Relaxed structures from a DFT study of gaseous GaMe2(NCO); name: (isocyanato)dimethylgallium

They can include metastable forms and fragments. An ion may have rearranged or come apart. Learned potentials proposed many of the starting structures.

The neutral form of GaMe2(NCO) (3 C, 1 Ga, 6 H, 1 N and 1 O atoms, singlet), relaxed in ωB97X-D3(BJ):
12
pbc="F F F"
Ga -0.055 -0.191 0.036
C -0.065 -2.131 0.242
H 0.658 -2.422 1.009
H -1.045 -2.521 0.519
H 0.251 -2.601 -0.692
C -1.437 1.175 0.244
H -1.133 1.893 1.01
H -1.551 1.73 -0.691
H -2.404 0.754 0.522
O 2.916 2.381 -1.009
C 2.25 1.456 -0.732
N 1.615 0.477 -0.456

The cation of GaMe2(NCO) (3 C, 1 Ga, 6 H, 1 N and 1 O atoms, charge +1, doublet), relaxed in ωB97X-D3(BJ):
12
pbc="F F F"
Ga 0.389 -0.375 -0.106
C -0.306 -2.13 0.283
H -0.582 -2.178 1.337
H -1.18 -2.314 -0.342
H 0.483 -2.852 0.06
C -1.274 1.108 0.351
H -0.745 1.697 1.098
H -1.364 1.537 -0.646
H -2.068 0.451 0.693
O 2.703 2.721 -1.162
C 2.212 1.711 -0.91
N 1.733 0.624 -0.655

The anion of GaMe2(NCO) (3 C, 1 Ga, 6 H, 1 N and 1 O atoms, charge -1, doublet), relaxed in ωB97X-D3(BJ):
12
pbc="F F F"
Ga 0.105 -0.053 0.754
C -0.073 -1.941 0.049
H 0.874 -2.483 0.114
H -0.829 -2.503 0.608
H -0.377 -1.911 -1.006
C -1.548 1.083 0.488
H -1.372 2.121 0.783
H -1.832 1.074 -0.572
H -2.391 0.699 1.072
O 3.492 1.829 -1.118
C 2.479 1.302 -0.754
N 1.47 0.782 -0.419
